Relaxed crystal structures

Sn2Sb2Te2Se3 (P-3m1), relaxed in r2SCAN+rVV10:
{"group": "P-3m1", "cell": {"a": 4.215, "c": 17.041}, "sites": [["Se", "1a", 0, 0, 0], ["Sn", "2d", "1/3", "2/3", 0.1025], ["Se", "2d", "2/3", "1/3", 0.2023], ["Sb", "2c", 0, 0, 0.3088], ["Te", "2d", "1/3", "2/3", 0.4095]]}

Sn2Sb2Se5 (C2/m), relaxed in r2SCAN+rVV10:
{"group": "C2/m", "cell": {"a": 22.311, "b": 4.06, "c": 6.193, "beta": 116.15}, "sites": [["Se", "2a", 0, 0, 0], ["Sn", "4i", 0.5992, 0, 0.1291], ["Se", "4i", 0.2155, 0, 0.1859], ["Sb", "4i", 0.8262, 0, 0.276], ["Se", "4i", 0.4154, 0, 0.3295]]}

Sn2Sb2Se5 (C2/m), relaxed in r2SCAN+rVV10:
{"group": "C2/m", "cell": {"a": 11.692, "b": 4.093, "c": 10.984, "beta": 107.58}, "sites": [["Se", "2a", 0, 0, 0], ["Sn", "4i", 0.5205, 0, 0.1831], ["Se", "4i", 0.1132, 0, 0.4061], ["Sb", "4i", 0.6758, 0, 0.6268], ["Se", "4i", 0.242, 0, 0.8031]]}

Sn2Sb2Te3Se2 (P-3m1), relaxed in r2SCAN+rVV10:
{"group": "P-3m1", "cell": {"a": 4.226, "c": 17.668}, "sites": [["Te", "1a", 0, 0, 0], ["Sb", "2d", "1/3", "2/3", 0.1136], ["Te", "2d", "2/3", "1/3", 0.2124], ["Sn", "2c", 0, 0, 0.3472], ["Se", "2d", "1/3", "2/3", 0.423]]}

Sn2Sb2Te3Se2 (P-3m1), relaxed in r2SCAN+rVV10:
{"group": "P-3m1", "cell": {"a": 4.27, "c": 17.09}, "sites": [["Te", "1a", 0, 0, 0], ["Sn", "2d", "1/3", "2/3", 0.1138], ["Te", "2d", "2/3", "1/3", 0.2253], ["Sb", "2c", 0, 0, 0.3431], ["Se", "2d", "1/3", "2/3", 0.4241]]}

Sn2Sb2Te5 (R-3m), relaxed in r2SCAN+rVV10:
{"group": "R-3m", "cell": {"a": 4.354, "c": 53.815}, "sites": [["Te", "3a", 0, 0, 0], ["Sn", "6c", 0, 0, 0.702], ["Te", "6c", 0, 0, 0.4032], ["Sb", "6c", 0, 0, 0.1065], ["Te", "6c", 0, 0, 0.8037]]}

Sn2TeSe3 (P-3m1), relaxed in r2SCAN+rVV10:
{"group": "P-3m1", "cell": {"a": 7.801, "c": 6.384}, "sites": [["Sn", "1a", 0, 0, 0], ["Sn", "3e", 0.5, 0, 0], ["Te", "2d", "1/3", "2/3", 0.7164], ["Se", "6i", 0.1666, 0.8334, 0.2432]]}

Sn3TeSe5 (P31m), relaxed in r2SCAN+rVV10:
{"group": "P31m", "cell": {"a": 6.714, "c": 6.336}, "sites": [["Sn", "3c", 0.3394, 0, 0], ["Te", "1a", 0, 0, 0.2822], ["Se", "2b", "1/3", "2/3", 0.2471], ["Se", "3c", 0.6665, 0, 0.7524]]}

Sn2TeSe3 (C2/m), relaxed in r2SCAN+rVV10:
{"group": "C2/m", "cell": {"a": 13.512, "b": 7.801, "c": 9.27, "beta": 136.56}, "sites": [["Sn", "4g", 0, 0.2534, 0], ["Sn", "4i", 0.2494, 0, -0.0039], ["Te", "4i", 0.0593, 0, 0.2847], ["Se", "4i", 0.5372, 0, 0.2431], ["Se", "8j", 0.2882, 0.2479, 0.2437]]}

Sn4TeSe7 (P3m1), relaxed in r2SCAN+rVV10:
{"group": "P3m1", "cell": {"a": 7.727, "c": 6.312}, "sites": [["Sn", "1a", 0, 0, 0], ["Sn", "3d", 0.4986, 0.5014, -0.0074], ["Te", "1c", "2/3", "1/3", 0.279], ["Se", "3d", 0.1681, 0.8319, 0.2426], ["Se", "1b", "1/3", "2/3", 0.7428], ["Se", "3d", 0.8349, 0.1651, 0.7468]]}
